Relaxed structures from a DFT study of gaseous YI2(OH); name: hydroxodiiodoyttrium

They can include metastable forms and fragments. An ion may have rearranged or come apart. Learned potentials proposed many of the starting structures.

The neutral form of YI2(OH) (1 H, 2 I, 1 O and 1 Y atoms, singlet), relaxed in ωB97X-D3(BJ):
5
pbc="F F F"
Y 0.316 0.024 -0.32
I -0.366 1.15 -2.78
I 2.852 -0.998 0.24
O -1.067 -0.064 1.09
H -1.735 -0.111 1.77

The cation of YI2(OH) (1 H, 2 I, 1 O and 1 Y atoms, charge +1, doublet), relaxed in ωB97X-D3(BJ):
5
pbc="F F F"
Y 0.341 0.825 0.185
I 0.216 0.313 -2.595
I 2.355 -0.995 -0.614
O -1.102 0.156 1.282
H -1.81 -0.3 1.741

The anion of YI2(OH) (1 H, 2 I, 1 O and 1 Y atoms, charge -1, doublet), relaxed in ωB97X-D3(BJ):
5
pbc="F F F"
Y 0.152 -0.475 -0.483
I -0.309 1.324 -2.679
I 2.906 -0.787 0.289
O -1.073 -0.107 1.076
H -1.675 0.044 1.797

The neutral form of YI(OH) (1 H, 1 I, 1 O and 1 Y atoms, doublet), relaxed in ωB97X-D3(BJ):
4
pbc="F F F"
Y 0.114 0.085 -1.018
I 2.573 -1.161 -0.767
O -1.122 0.486 0.473
H -1.564 0.59 1.312

The cation of YI(OH) (1 H, 1 I, 1 O and 1 Y atoms, charge +1, singlet), relaxed in ωB97X-D3(BJ):
4
pbc="F F F"
Y -0.07 0.865 0.698
I 2.576 0.818 0.291
O -1.094 -0.476 -0.226
H -1.412 -1.207 -0.762

The anion of YI(OH) (1 H, 1 I, 1 O and 1 Y atoms, charge -1, singlet), relaxed in ωB97X-D3(BJ):
4
pbc="F F F"
Y 0.178 0.064 -0.961
I 2.726 -1.205 -0.729
O -1.186 0.501 0.456
H -1.717 0.64 1.234
